Relaxed surfaces of TiRuO4 (Cmmm)

Miller indices refer to the conventional cell with roughly a = 6.5 Å, b = 6.4 Å, c = 3.0 Å. A slab's termination, or an adsorbate's site, needn't be the most stable one. Unless it was free, the lattice is the bulk crystal's, which may come from another functional.

A (100) slab with NH3 added as an adsorbate (H3NO24Ru6Ti6), relaxed in RPBE with the first 22 atoms held:
40
Lattice="6.1225 0 0 0 6.5576 0 0 0 23.8482" pbc="T T F"
O 0 0 6.128
O 3.061 0 6.128
O 1.531 2.056 7.223
O 4.592 2.056 7.223
O 1.531 4.502 7.223
O 4.592 4.502 7.223
Ru 1.531 0 7.265
Ru 4.592 0 7.265
Ti 0 3.279 7.535
Ti 3.061 3.279 7.535
O 0 0 8.609
O 3.061 0 8.609
O 0 3.279 9.357
O 3.061 3.279 9.357
Ti 0 0 10.674
Ti 3.061 0 10.674
O 1.531 1.266 10.674
O 4.592 1.266 10.674
Ru 1.531 3.279 10.674
Ru 4.592 3.279 10.674
O 1.531 5.291 10.674
O 4.592 5.291 10.674
O 0 3.278 11.997
O 3.061 3.275 11.953
O 0 0.004 12.735
O 3.062 0.008 12.727
Ti 3.061 3.282 13.762
Ti -0.001 3.282 13.908
Ru 1.537 0.004 14.062
Ru 4.585 0.004 14.062
O 1.549 2.05 14.098
O 4.574 2.05 14.098
O 1.558 4.515 14.075
O 4.565 4.515 14.076
O 3.061 0 15.236
O 0 6.54 15.226
N 0.004 3.396 16.259
H 0.04 4.384 16.524
H 0.808 2.92 16.67
H 5.29 2.982 16.672
